Relaxed structures from a DFT study of the bcc Mo(110) / Sc-terminated C15 Al2Sc(111) junction

They can include metastable forms and reference structures, such as a clean host or a free molecule. Learned potentials proposed many of the starting structures, and made any amorphous part.

The stack (Al36Mo70Sc24), relaxed in r2SCAN under constraints:
130
Lattice="5.4004 0 0 -0.4548 18.2595 0 0 0 35" pbc="T T F"
Mo 0.932 1.304 6.5
Mo 3.632 1.304 6.5
Mo 0.095 3.913 6.5
Mo 2.796 3.913 6.5
Mo 1.959 6.521 6.5
Mo 4.659 6.521 6.5
Mo 1.123 9.13 6.5
Mo 3.823 9.13 6.5
Mo 0.286 11.738 6.5
Mo 2.986 11.738 6.5
Mo 2.15 14.347 6.5
Mo 4.85 14.347 6.5
Mo 1.314 16.955 6.5
Mo 4.014 16.955 6.5
Mo 0 0 8.73
Mo 2.7 0 8.73
Mo 1.864 2.608 8.73
Mo 4.564 2.608 8.73
Mo 1.027 5.217 8.73
Mo 3.728 5.217 8.73
Mo 0.191 7.825 8.73
Mo 2.891 7.825 8.73
Mo 2.055 10.434 8.73
Mo 4.755 10.434 8.73
Mo 1.218 13.042 8.73
Mo 3.918 13.042 8.73
Mo 0.382 15.651 8.73
Mo 3.082 15.651 8.73
Mo 2.98 11.727 10.946
Mo 1.307 16.963 10.94
Mo 4.006 16.957 10.943
Mo 0.936 1.314 10.951
Mo 3.642 1.308 10.956
Mo 0.108 3.921 10.969
Mo 2.803 3.917 10.973
Mo 1.963 6.522 10.987
Mo 4.669 6.511 10.979
Mo 1.119 9.131 10.96
Mo 3.826 9.122 10.983
Mo 0.276 11.733 10.963
Mo 2.146 14.34 10.95
Mo 4.843 14.347 10.951
Mo 0.372 15.669 13.145
Mo 2.226 18.248 13.149
Mo 1.898 2.612 13.172
Mo 4.589 2.599 13.175
Mo 3.76 5.202 13.221
Mo 0.21 7.831 13.24
Mo 2.876 7.826 13.193
Mo 4.74 10.447 13.186
Mo 2.035 10.452 13.194
Mo 1.227 13.029 13.164
Mo 3.889 13.028 13.179
Mo 3.033 15.67 13.155
Mo -0.447 18.249 13.161
Mo 1.073 5.206 13.256
Mo 4.843 14.302 15.171
Mo 0.888 1.232 15.338
Mo 3.683 1.283 15.348
Mo 4.711 6.629 15.324
Mo 3.904 16.924 15.341
Mo 1.07 9.104 15.391
Mo 3.733 9.217 15.396
Mo 3.018 11.808 15.445
Mo 2.145 14.441 15.408
Mo 0.203 3.838 15.476
Mo 2.97 3.836 15.462
Mo 1.972 6.434 15.534
Mo 0.328 11.796 15.481
Mo 1.213 16.944 15.494
Sc 2.257 1.261 17.637
Sc 4.552 5.565 17.649
Sc 2.009 10.279 17.628
Sc 4.616 14.941 17.575
Al 4.665 18.046 17.575
Al 1.828 4.385 17.742
Al 4.845 8.609 17.69
Al 1.763 13.173 17.657
Sc 4.854 2.656 18.301
Sc 2.031 7.299 18.421
Sc 4.593 11.759 18.367
Sc 1.942 16.353 18.35
Al 0.853 0.416 20.052
Al 3.591 0.423 20.083
Al 2.101 2.732 20.117
Al 0.686 4.971 20.123
Al 4.712 7.257 20.077
Al 0.609 9.521 20.093
Al 3.349 9.52 20.122
Al 1.912 11.829 20.088
Al 0.532 14.084 20.061
Al 3.207 14.087 20.055
Al 4.519 16.414 20.062
Al 3.342 4.986 20.162
Sc 4.8 2.703 21.707
Sc 2.008 7.277 21.722
Sc 4.608 11.826 21.698
Sc 1.8 16.394 21.664
Al 4.539 14.871 22.237
Al 2.173 1.169 22.251
Al 4.736 5.748 22.275
Al 1.947 10.303 22.264
Sc 2.078 4.213 22.79
Sc 4.688 8.781 22.791
Sc 1.881 13.34 22.767
Sc 4.468 17.909 22.763
Al 0.794 1.941 24.448
Al 3.494 1.941 24.448
Al 4.787 4.224 24.448
Al 0.68 6.506 24.448
Al 3.38 6.506 24.448
Al 1.973 8.788 24.448
Al 0.566 11.071 24.448
Al 3.267 11.071 24.448
Al 4.56 13.353 24.448
Al 0.453 15.636 24.448
Al 3.153 15.636 24.448
Al 1.746 17.918 24.448
Sc 2.079 4.229 26.086
Sc 4.666 8.794 26.086
Sc 1.852 13.359 26.086
Sc 4.439 17.924 26.086
Al 4.822 2.705 26.632
Al 2.008 7.269 26.632
Al 4.594 11.834 26.632
Al 1.78 16.399 26.632
Sc 2.164 1.18 27.177
Sc 4.75 5.745 27.177
Sc 1.936 10.31 27.177
Sc 4.523 14.875 27.177

The stack (Al36Mo69Sc24), relaxed in r2SCAN under constraints:
129
Lattice="5.4004 0 0 -0.4548 18.2595 0 0 0 35" pbc="T T F"
Mo 0.932 1.304 6.5
Mo 3.632 1.304 6.5
Mo 0.095 3.913 6.5
Mo 2.796 3.913 6.5
Mo 1.959 6.521 6.5
Mo 4.659 6.521 6.5
Mo 1.123 9.13 6.5
Mo 3.823 9.13 6.5
Mo 0.286 11.738 6.5
Mo 2.986 11.738 6.5
Mo 2.15 14.347 6.5
Mo 4.85 14.347 6.5
Mo 1.314 16.955 6.5
Mo 4.014 16.955 6.5
Mo 0 0 8.73
Mo 2.7 0 8.73
Mo 1.864 2.608 8.73
Mo 4.564 2.608 8.73
Mo 1.027 5.217 8.73
Mo 3.728 5.217 8.73
Mo 0.191 7.825 8.73
Mo 2.891 7.825 8.73
Mo 2.055 10.434 8.73
Mo 4.755 10.434 8.73
Mo 1.218 13.042 8.73
Mo 3.918 13.042 8.73
Mo 0.382 15.651 8.73
Mo 3.082 15.651 8.73
Mo 3.646 1.307 10.948
Mo 4.662 6.533 10.947
Mo 1.319 16.949 10.939
Mo 4.016 16.955 10.939
Mo 0.942 1.306 10.956
Mo 0.103 3.914 10.968
Mo 2.806 3.91 10.956
Mo 1.966 6.524 10.968
Mo 1.11 9.149 10.977
Mo 3.816 9.139 10.972
Mo 0.28 11.731 10.977
Mo 2.978 11.74 10.974
Mo 2.137 14.337 10.954
Mo 4.85 14.328 10.967
Mo 0.035 0.007 13.141
Mo 3.083 15.643 13.137
Mo 0.356 15.65 13.132
Mo 2.273 18.244 13.148
Mo 1.903 2.591 13.182
Mo 4.609 2.606 13.213
Mo 1.015 5.211 13.164
Mo 3.748 5.217 13.204
Mo 0.173 7.834 13.166
Mo 2.876 7.83 13.161
Mo 2.047 10.412 13.233
Mo 1.213 13.026 13.239
Mo 3.88 13.052 13.195
Mo 4.702 10.458 13.26
Mo 2.851 4.007 15.308
Mo 4.611 6.473 15.346
Mo 1.998 14.399 15.345
Mo 1.374 16.949 15.298
Mo 3.993 16.945 15.344
Mo 3.726 1.223 15.414
Mo 1.103 1.273 15.394
Mo 1.874 6.554 15.354
Mo 1.186 9.147 15.407
Mo 0.245 11.806 15.357
Mo 4.742 14.373 15.425
Mo 0.096 3.796 15.481
Mo 3.867 9.059 15.463
Sc 2.941 11.761 15.968
Al 2.913 15.33 17.539
Sc 2.747 2.81 17.603
Al 3.02 5.835 17.621
Sc 0.187 7.511 17.578
Al -0.061 10.393 17.554
Sc 0.074 16.558 17.593
Al 0.015 1.532 17.707
Sc 0.165 13.399 18.07
Sc 2.582 18.162 18.238
Sc 2.759 9.006 18.268
Sc 0.222 4.517 18.362
Al 1.392 11.303 19.935
Al 4.107 11.3 19.913
Al 2.725 13.582 19.913
Al 2.902 4.472 20.017
Al 1.539 6.736 20.038
Al 4.199 6.735 20.016
Al 0.096 9.058 19.996
Al 1.366 15.86 20.024
Al 4.003 15.854 19.984
Al -0.151 18.174 20.018
Al 1.537 2.183 20.093
Al 4.282 2.171 20.053
Sc 0.005 13.571 21.5
Sc 0.203 4.485 21.637
Sc 2.799 9.056 21.576
Sc 2.546 18.16 21.625
Al 2.734 12.085 22.125
Al 2.933 2.95 22.193
Al 0.143 7.522 22.174
Al -0.08 16.608 22.163
Sc 0.276 1.407 22.7
Sc 2.884 5.996 22.701
Sc 0.073 10.545 22.695
Sc 2.667 15.107 22.683
Al 2.985 1.427 24.356
Al 1.578 3.709 24.356
Al 4.278 3.709 24.356
Al 0.171 5.992 24.356
Al 1.464 8.274 24.356
Al 4.165 8.274 24.356
Al 2.758 10.556 24.356
Al 1.351 12.839 24.356
Al 4.051 12.839 24.356
Al -0.056 15.121 24.356
Al 1.237 17.404 24.356
Al 3.937 17.404 24.356
Sc 0.277 1.432 25.993
Sc 2.864 5.997 25.993
Sc 0.05 10.562 25.993
Sc 2.636 15.127 25.993
Al 0.206 4.473 26.539
Al 2.792 9.037 26.539
Al -0.022 13.602 26.539
Al 2.565 18.167 26.539
Sc 2.948 2.948 27.085
Sc 0.134 7.513 27.085
Sc 2.721 12.078 27.085
Sc -0.093 16.643 27.085

The stack (Al36Mo69Sc24), relaxed in r2SCAN under constraints:
129
Lattice="5.4004 0 0 -0.4548 18.2595 0 0 0 35" pbc="T T F"
Mo 0.932 1.304 6.5
Mo 3.632 1.304 6.5
Mo 0.095 3.913 6.5
Mo 2.796 3.913 6.5
Mo 1.959 6.521 6.5
Mo 4.659 6.521 6.5
Mo 1.123 9.13 6.5
Mo 3.823 9.13 6.5
Mo 0.286 11.738 6.5
Mo 2.986 11.738 6.5
Mo 2.15 14.347 6.5
Mo 4.85 14.347 6.5
Mo 1.314 16.955 6.5
Mo 4.014 16.955 6.5
Mo 0 0 8.73
Mo 2.7 0 8.73
Mo 1.864 2.608 8.73
Mo 4.564 2.608 8.73
Mo 1.027 5.217 8.73
Mo 3.728 5.217 8.73
Mo 0.191 7.825 8.73
Mo 2.891 7.825 8.73
Mo 2.055 10.434 8.73
Mo 4.755 10.434 8.73
Mo 1.218 13.042 8.73
Mo 3.918 13.042 8.73
Mo 0.382 15.651 8.73
Mo 3.082 15.651 8.73
Mo 3.64 1.296 10.946
Mo 2.799 3.913 10.934
Mo 4.663 6.536 10.937
Mo 0.943 1.294 10.954
Mo 0.102 3.913 10.951
Mo 1.964 6.53 10.951
Mo 3.823 9.146 10.968
Mo 1.114 9.155 10.976
Mo 0.281 11.742 10.984
Mo 2.979 11.742 10.98
Mo 2.134 14.343 10.977
Mo 4.846 14.332 10.982
Mo 1.31 16.943 10.952
Mo 4.006 16.948 10.956
Mo 1.02 5.206 13.14
Mo 2.883 7.825 13.147
Mo 0.025 0.008 13.156
Mo 1.902 2.602 13.151
Mo 4.597 2.623 13.157
Mo 3.741 5.222 13.165
Mo 0.192 7.832 13.152
Mo 2.059 10.415 13.231
Mo 3.882 13.054 13.226
Mo 0.338 15.673 13.183
Mo 3.069 15.655 13.171
Mo 2.26 18.231 13.185
Mo 4.712 10.452 13.27
Mo 1.213 13.02 13.251
Mo 3.73 1.235 15.343
Mo 1.07 1.409 15.338
Mo 2.841 3.989 15.305
Mo 1.924 6.548 15.349
Mo 4.612 6.473 15.306
Mo 0.101 3.884 15.393
Mo 3.888 9.021 15.447
Mo 1.216 9.087 15.402
Mo 0.242 11.721 15.382
Mo 4.728 14.3 15.434
Mo 1.969 14.401 15.354
Mo 1.34 16.985 15.388
Mo 4.018 16.983 15.476
Sc 2.945 11.702 16.031
Al 0.127 0.724 17.6
Sc 2.889 2.502 17.569
Al 3.093 5.541 17.579
Sc 0.263 7.217 17.579
Al -0.018 10.164 17.559
Al 2.988 14.892 17.636
Sc 0.178 16.026 17.627
Sc 0.233 13.077 18.123
Sc 2.85 8.628 18.202
Sc 0.316 4.066 18.323
Sc 2.596 17.781 18.302
Al 1.471 10.914 19.941
Al 4.19 10.91 19.939
Al 2.808 13.174 19.938
Al 4.387 1.741 19.994
Al 2.99 4.073 19.995
Al 1.619 6.339 20.002
Al 4.286 6.34 19.985
Al 0.175 8.678 20.012
Al 4.086 15.436 20.038
Al -0.056 17.735 20.009
Al 1.645 1.753 20.051
Al 1.454 15.437 20.076
Sc 0.092 13.164 21.547
Sc 0.292 4.062 21.593
Sc 2.88 8.649 21.565
Sc 2.642 17.753 21.633
Al 2.815 11.676 22.135
Al 3.03 2.534 22.168
Al 0.23 7.108 22.162
Al 0.009 16.206 22.183
Sc 0.371 1 22.692
Sc 2.972 5.583 22.676
Sc 0.157 10.131 22.696
Sc 2.756 14.699 22.702
Al 3.074 1.016 24.353
Al 1.667 3.298 24.353
Al 4.367 3.298 24.353
Al 0.26 5.581 24.353
Al 1.553 7.863 24.353
Al 4.253 7.863 24.353
Al 2.846 10.146 24.353
Al 1.439 12.428 24.353
Al 4.14 12.428 24.353
Al 0.032 14.71 24.353
Al 1.326 16.993 24.353
Al 4.026 16.993 24.353
Sc 0.366 1.021 25.991
Sc 2.952 5.586 25.991
Sc 0.138 10.151 25.991
Sc 2.725 14.716 25.991
Al 0.294 4.062 26.536
Al 2.881 8.627 26.536
Al 0.067 13.192 26.536
Al 2.653 17.756 26.536
Sc 3.037 2.537 27.082
Sc 0.223 7.102 27.082
Sc 2.809 11.667 27.082
Sc -0.005 16.232 27.082

The stack (Al36Mo68Sc24), relaxed in r2SCAN under constraints:
128
Lattice="5.4004 0 0 -0.4548 18.2595 0 0 0 35" pbc="T T F"
Mo 0.932 1.304 6.5
Mo 3.632 1.304 6.5
Mo 0.095 3.913 6.5
Mo 2.796 3.913 6.5
Mo 1.959 6.521 6.5
Mo 4.659 6.521 6.5
Mo 1.123 9.13 6.5
Mo 3.823 9.13 6.5
Mo 0.286 11.738 6.5
Mo 2.986 11.738 6.5
Mo 2.15 14.347 6.5
Mo 4.85 14.347 6.5
Mo 1.314 16.955 6.5
Mo 4.014 16.955 6.5
Mo 0 0 8.73
Mo 2.7 0 8.73
Mo 1.864 2.608 8.73
Mo 4.564 2.608 8.73
Mo 1.027 5.217 8.73
Mo 3.728 5.217 8.73
Mo 0.191 7.825 8.73
Mo 2.891 7.825 8.73
Mo 2.055 10.434 8.73
Mo 4.755 10.434 8.73
Mo 1.218 13.042 8.73
Mo 3.918 13.042 8.73
Mo 0.382 15.651 8.73
Mo 3.082 15.651 8.73
Mo 3.651 1.319 10.95
Mo 2.142 14.338 10.929
Mo 1.32 16.956 10.923
Mo 4.021 16.962 10.919
Mo 0.938 1.33 10.963
Mo 0.105 3.919 10.981
Mo 2.804 3.915 10.972
Mo 1.956 6.523 10.985
Mo 4.666 6.513 10.987
Mo 1.108 9.134 10.984
Mo 3.814 9.128 10.977
Mo 0.286 11.722 10.969
Mo 2.982 11.729 10.957
Mo 4.853 14.327 10.951
Mo 0.038 0.002 13.111
Mo 0.373 15.644 13.096
Mo 3.086 15.652 13.11
Mo 2.27 18.252 13.111
Mo 1.915 2.583 13.204
Mo 1.054 5.181 13.245
Mo 3.73 5.219 13.231
Mo 0.156 7.838 13.188
Mo 2.875 7.825 13.183
Mo 2.051 10.406 13.24
Mo 4.705 10.461 13.241
Mo 1.241 13.03 13.197
Mo 3.895 13.055 13.158
Mo 4.559 2.619 13.261
Mo 3.996 16.939 15.246
Mo 1.835 6.551 15.349
Mo 0.278 11.908 15.308
Mo 2.086 14.435 15.315
Mo 4.799 14.393 15.337
Mo 1.361 16.943 15.281
Mo 1.101 1.212 15.353
Mo 3.755 1.166 15.411
Mo 0.128 3.802 15.385
Mo 4.596 6.436 15.392
Mo 1.185 9.212 15.403
Mo 3.855 9.093 15.523
Sc 2.971 11.834 15.883
Sc 2.843 3.809 16.05
Al -0.032 2.105 17.545
Al 2.775 15.719 17.489
Sc -0.115 17.242 17.531
Sc 0.205 7.878 17.565
Al -0.054 10.708 17.552
Al 3.004 6.565 17.661
Sc 0.109 13.848 18.036
Sc 2.92 0.443 18.117
Sc 0.256 4.965 18.152
Sc 2.73 9.522 18.339
Al 2.68 14.071 19.82
Al 1.543 2.702 19.893
Al 4.271 2.686 19.933
Al 2.892 4.945 19.878
Al 1.36 11.778 19.9
Al 4.081 11.775 19.872
Al 1.287 16.357 19.901
Al 3.935 16.364 19.907
Al 0.269 0.458 19.955
Al 1.539 7.209 20.016
Al 4.185 7.21 19.997
Al 0.079 9.52 19.969
Sc -0.034 14.065 21.416
Sc 2.972 0.42 21.503
Sc 0.186 4.95 21.516
Sc 2.773 9.545 21.555
Al 2.898 3.452 22.079
Al 0.123 7.99 22.127
Al 2.701 12.587 22.06
Al -0.112 17.111 22.079
Sc 0.252 1.896 22.63
Sc 2.86 6.48 22.647
Sc 0.043 11.037 22.64
Sc 2.629 15.615 22.596
Al 2.956 1.919 24.281
Al 1.549 4.202 24.281
Al 4.249 4.202 24.281
Al 0.142 6.484 24.281
Al 1.435 8.767 24.281
Al 4.136 8.767 24.281
Al 2.729 11.049 24.281
Al 1.322 13.332 24.281
Al 4.022 13.332 24.281
Al -0.085 15.614 24.281
Al 1.208 17.896 24.281
Al 3.908 17.896 24.281
Sc 0.248 1.925 25.919
Sc 2.835 6.49 25.919
Sc 0.021 11.055 25.919
Sc 2.607 15.619 25.919
Al 2.991 0.4 26.464
Al 0.177 4.965 26.464
Al 2.763 9.53 26.464
Al -0.051 14.095 26.464
Sc 2.919 3.441 27.01
Sc 0.105 8.006 27.01
Sc 2.692 12.571 27.01
Sc -0.122 17.135 27.01

The stack (Al36Mo69Sc24), relaxed in r2SCAN under constraints:
129
Lattice="5.4004 0 0 -0.4548 18.2595 0 0 0 35" pbc="T T F"
Mo 0.932 1.304 6.5
Mo 3.632 1.304 6.5
Mo 0.095 3.913 6.5
Mo 2.796 3.913 6.5
Mo 1.959 6.521 6.5
Mo 4.659 6.521 6.5
Mo 1.123 9.13 6.5
Mo 3.823 9.13 6.5
Mo 0.286 11.738 6.5
Mo 2.986 11.738 6.5
Mo 2.15 14.347 6.5
Mo 4.85 14.347 6.5
Mo 1.314 16.955 6.5
Mo 4.014 16.955 6.5
Mo 0 0 8.73
Mo 2.7 0 8.73
Mo 1.864 2.608 8.73
Mo 4.564 2.608 8.73
Mo 1.027 5.217 8.73
Mo 3.728 5.217 8.73
Mo 0.191 7.825 8.73
Mo 2.891 7.825 8.73
Mo 2.055 10.434 8.73
Mo 4.755 10.434 8.73
Mo 1.218 13.042 8.73
Mo 3.918 13.042 8.73
Mo 0.382 15.651 8.73
Mo 3.082 15.651 8.73
Mo 2.977 11.729 10.937
Mo 4.835 14.36 10.944
Mo 0.942 1.309 10.953
Mo 3.62 1.301 10.955
Mo 0.124 3.904 10.97
Mo 2.808 3.907 10.963
Mo 1.981 6.508 10.986
Mo 4.683 6.504 10.965
Mo 1.13 9.126 10.954
Mo 3.835 9.118 10.973
Mo 0.277 11.734 10.957
Mo 2.135 14.351 10.951
Mo 1.294 16.979 10.952
Mo 3.982 16.974 10.96
Mo 4.586 2.586 13.111
Mo 2.979 15.674 13.142
Mo 4.901 18.253 13.148
Mo 1.139 5.217 13.227
Mo 3.826 5.2 13.22
Mo 0.244 7.83 13.217
Mo 2.912 7.826 13.176
Mo 2.052 10.448 13.177
Mo 4.753 10.442 13.172
Mo 1.216 13.024 13.153
Mo 3.877 13.029 13.159
Mo 0.323 15.668 13.153
Mo 2.652 0.037 13.277
Mo 1.886 2.557 13.257
Mo 4.787 14.295 15.119
Mo 4.75 6.632 15.293
Mo 3.257 3.809 15.381
Mo 1.11 9.105 15.357
Mo 3.78 9.21 15.374
Mo 3.038 11.791 15.419
Mo 2.106 14.414 15.408
Mo 1.04 16.893 15.433
Mo 3.724 16.931 15.397
Mo 5.075 1.252 15.469
Mo 0.475 3.746 15.451
Mo 2.01 6.401 15.495
Mo 0.343 11.793 15.458
Sc 2.354 1.157 16.795
Sc 4.745 14.777 17.512
Sc 4.769 5.447 17.567
Al 4.971 8.473 17.618
Sc 2.106 10.185 17.59
Al 1.894 13.072 17.637
Al 4.803 17.82 17.597
Al 2.046 4.237 17.657
Sc 4.952 2.517 18.179
Sc 2.058 16.252 18.212
Sc 2.208 7.18 18.336
Sc 4.71 11.599 18.304
Al 1.005 0.281 19.92
Al 3.72 0.288 19.924
Al 2.269 2.554 19.886
Al 0.853 4.814 20.027
Al 4.86 7.112 20
Al 0.744 9.378 20.028
Al 3.485 9.378 20.048
Al 2.045 11.699 20.038
Al 0.66 13.951 19.996
Al 3.335 13.959 19.981
Al 4.652 16.29 19.976
Al 3.5 4.828 20.056
Sc 4.956 2.544 21.568
Sc 2.152 7.126 21.626
Sc 4.744 11.687 21.617
Sc 1.937 16.276 21.562
Al 2.318 1.048 22.116
Al 4.885 5.585 22.177
Al 2.088 10.159 22.183
Al 4.674 14.743 22.15
Sc 2.227 4.07 22.689
Sc 4.83 8.631 22.701
Sc 2.018 13.211 22.679
Sc 4.606 17.77 22.686
Al 0.937 1.801 24.35
Al 3.637 1.801 24.35
Al 4.93 4.083 24.35
Al 0.823 6.365 24.35
Al 3.523 6.365 24.35
Al 2.116 8.648 24.35
Al 0.709 10.93 24.35
Al 3.41 10.93 24.35
Al 4.703 13.213 24.35
Al 0.596 15.495 24.35
Al 3.296 15.495 24.35
Al 1.889 17.778 24.35
Sc 2.222 4.088 25.988
Sc 4.809 8.653 25.988
Sc 1.995 13.218 25.988
Sc 4.582 17.783 25.988
Al 4.965 2.564 26.533
Al 2.151 7.129 26.533
Al 4.737 11.694 26.533
Al 1.924 16.259 26.533
Sc 2.307 1.04 27.079
Sc 4.893 5.604 27.079
Sc 2.079 10.169 27.079
Sc 4.666 14.734 27.079

The stack (Al36Mo70Sc24, net moment 6.5 μB), relaxed in r2SCAN under constraints:
130
Lattice="5.4004 0 0 -0.4548 18.2595 0 0 0 35" pbc="T T F"
Mo 0.932 1.304 6.5
Mo 3.632 1.304 6.5
Mo 0.095 3.913 6.5
Mo 2.796 3.913 6.5
Mo 1.959 6.521 6.5
Mo 4.659 6.521 6.5
Mo 1.123 9.13 6.5
Mo 3.823 9.13 6.5
Mo 0.286 11.738 6.5
Mo 2.986 11.738 6.5
Mo 2.15 14.347 6.5
Mo 4.85 14.347 6.5
Mo 1.314 16.955 6.5
Mo 4.014 16.955 6.5
Mo 0 0 8.73
Mo 2.7 0 8.73
Mo 1.864 2.608 8.73
Mo 4.564 2.608 8.73
Mo 1.027 5.217 8.73
Mo 3.728 5.217 8.73
Mo 0.191 7.825 8.73
Mo 2.891 7.825 8.73
Mo 2.055 10.434 8.73
Mo 4.755 10.434 8.73
Mo 1.218 13.042 8.73
Mo 3.918 13.042 8.73
Mo 0.382 15.651 8.73
Mo 3.082 15.651 8.73
Mo 2.98 11.727 10.946
Mo 1.307 16.963 10.94
Mo 4.006 16.957 10.943
Mo 0.936 1.314 10.951
Mo 3.642 1.308 10.956
Mo 0.107 3.921 10.969
Mo 2.803 3.917 10.973
Mo 1.962 6.521 10.987
Mo 4.668 6.512 10.979
Mo 1.119 9.131 10.96
Mo 3.826 9.122 10.983
Mo 0.276 11.733 10.963
Mo 2.146 14.34 10.95
Mo 4.843 14.347 10.951
Mo 0.372 15.669 13.145
Mo 2.226 18.248 13.149
Mo 1.898 2.612 13.173
Mo 4.588 2.599 13.176
Mo 3.759 5.202 13.222
Mo 0.209 7.831 13.241
Mo 2.875 7.826 13.194
Mo 4.74 10.447 13.187
Mo 2.035 10.452 13.194
Mo 1.227 13.029 13.164
Mo 3.889 13.028 13.18
Mo 3.034 15.669 13.156
Mo -0.448 18.249 13.161
Mo 1.072 5.205 13.256
Mo 4.845 14.3 15.173
Mo 0.887 1.231 15.338
Mo 3.682 1.283 15.35
Mo 4.711 6.629 15.324
Mo 3.905 16.925 15.34
Mo 1.069 9.102 15.392
Mo 3.733 9.215 15.397
Mo 3.017 11.807 15.445
Mo 2.146 14.441 15.408
Mo 0.202 3.837 15.478
Mo 2.968 3.835 15.463
Mo 1.972 6.433 15.535
Mo 0.328 11.795 15.481
Mo 1.213 16.943 15.494
Sc 2.252 1.266 17.635
Sc 4.548 5.567 17.647
Sc 2.006 10.281 17.627
Sc 4.608 14.946 17.573
Al 4.66 18.05 17.576
Al 1.826 4.388 17.743
Al 4.842 8.614 17.694
Al 1.758 13.176 17.657
Sc 4.851 2.659 18.3
Sc 2.026 7.301 18.419
Sc 4.589 11.764 18.366
Sc 1.936 16.358 18.351
Al 0.849 0.419 20.049
Al 3.587 0.427 20.08
Al 2.097 2.736 20.115
Al 0.683 4.975 20.121
Al 4.709 7.26 20.076
Al 0.606 9.524 20.091
Al 3.347 9.523 20.12
Al 1.909 11.832 20.085
Al 0.528 14.086 20.058
Al 3.202 14.09 20.052
Al 4.514 16.417 20.06
Al 3.339 4.989 20.16
Sc 4.798 2.705 21.699
Sc 2.005 7.279 21.715
Sc 4.606 11.828 21.691
Sc 1.798 16.396 21.657
Al 2.173 1.17 22.249
Al 4.536 14.873 22.234
Al 4.735 5.749 22.273
Al 1.946 10.305 22.262
Sc 2.074 4.216 22.789
Sc 4.685 8.785 22.79
Sc 1.877 13.344 22.766
Sc 4.463 17.913 22.762
Al 0.794 1.941 24.448
Al 3.494 1.941 24.448
Al 4.787 4.224 24.448
Al 0.68 6.506 24.448
Al 3.38 6.506 24.448
Al 1.973 8.788 24.448
Al 0.566 11.071 24.448
Al 3.267 11.071 24.448
Al 4.56 13.353 24.448
Al 0.453 15.636 24.448
Al 3.153 15.636 24.448
Al 1.746 17.918 24.448
Sc 2.079 4.229 26.086
Sc 4.666 8.794 26.086
Sc 1.852 13.359 26.086
Sc 4.439 17.924 26.086
Al 4.822 2.705 26.632
Al 2.008 7.269 26.632
Al 4.594 11.834 26.632
Al 1.78 16.399 26.632
Sc 2.164 1.18 27.177
Sc 4.75 5.745 27.177
Sc 1.936 10.31 27.177
Sc 4.523 14.875 27.177

One of the parted halves (Mo70), relaxed in r2SCAN with the first 28 atoms held:
70
Lattice="5.4004 0 0 -0.4548 18.2595 0 0 0 35" pbc="T T F"
Mo 0.932 1.304 6.5
Mo 3.632 1.304 6.5
Mo 0.095 3.913 6.5
Mo 2.796 3.913 6.5
Mo 1.959 6.521 6.5
Mo 4.659 6.521 6.5
Mo 1.123 9.13 6.5
Mo 3.823 9.13 6.5
Mo 0.286 11.738 6.5
Mo 2.986 11.738 6.5
Mo 2.15 14.347 6.5
Mo 4.85 14.347 6.5
Mo 1.314 16.955 6.5
Mo 4.014 16.955 6.5
Mo 0 0 8.73
Mo 2.7 0 8.73
Mo 1.864 2.608 8.73
Mo 4.564 2.608 8.73
Mo 1.027 5.217 8.73
Mo 3.728 5.217 8.73
Mo 0.191 7.825 8.73
Mo 2.891 7.825 8.73
Mo 2.055 10.434 8.73
Mo 4.755 10.434 8.73
Mo 1.218 13.042 8.73
Mo 3.918 13.042 8.73
Mo 0.382 15.651 8.73
Mo 3.082 15.651 8.73
Mo 0.932 1.304 10.96
Mo 3.632 1.304 10.96
Mo 0.095 3.913 10.96
Mo 2.796 3.913 10.96
Mo 1.959 6.521 10.96
Mo 4.659 6.521 10.96
Mo 1.123 9.129 10.96
Mo 3.823 9.13 10.96
Mo 0.286 11.738 10.96
Mo 2.986 11.738 10.96
Mo 2.15 14.347 10.96
Mo 4.85 14.347 10.96
Mo 1.314 16.955 10.96
Mo 4.014 16.955 10.96
Mo 0 0 13.2
Mo 2.7 0 13.2
Mo 1.863 2.608 13.2
Mo 4.564 2.608 13.2
Mo 1.027 5.216 13.2
Mo 3.728 5.217 13.2
Mo 0.191 7.825 13.201
Mo 2.891 7.825 13.201
Mo 2.055 10.434 13.201
Mo 4.755 10.433 13.2
Mo 1.218 13.042 13.2
Mo 3.918 13.042 13.2
Mo 0.381 15.651 13.2
Mo 3.082 15.651 13.2
Mo 0.932 1.304 15.324
Mo 3.632 1.303 15.323
Mo 0.095 3.912 15.323
Mo 2.795 3.912 15.324
Mo 1.959 6.52 15.324
Mo 4.659 6.521 15.324
Mo 1.122 9.129 15.323
Mo 3.822 9.128 15.324
Mo 0.285 11.737 15.324
Mo 2.987 11.738 15.323
Mo 2.148 14.346 15.324
Mo 4.85 14.346 15.323
Mo 1.314 16.954 15.323
Mo 4.013 16.954 15.324
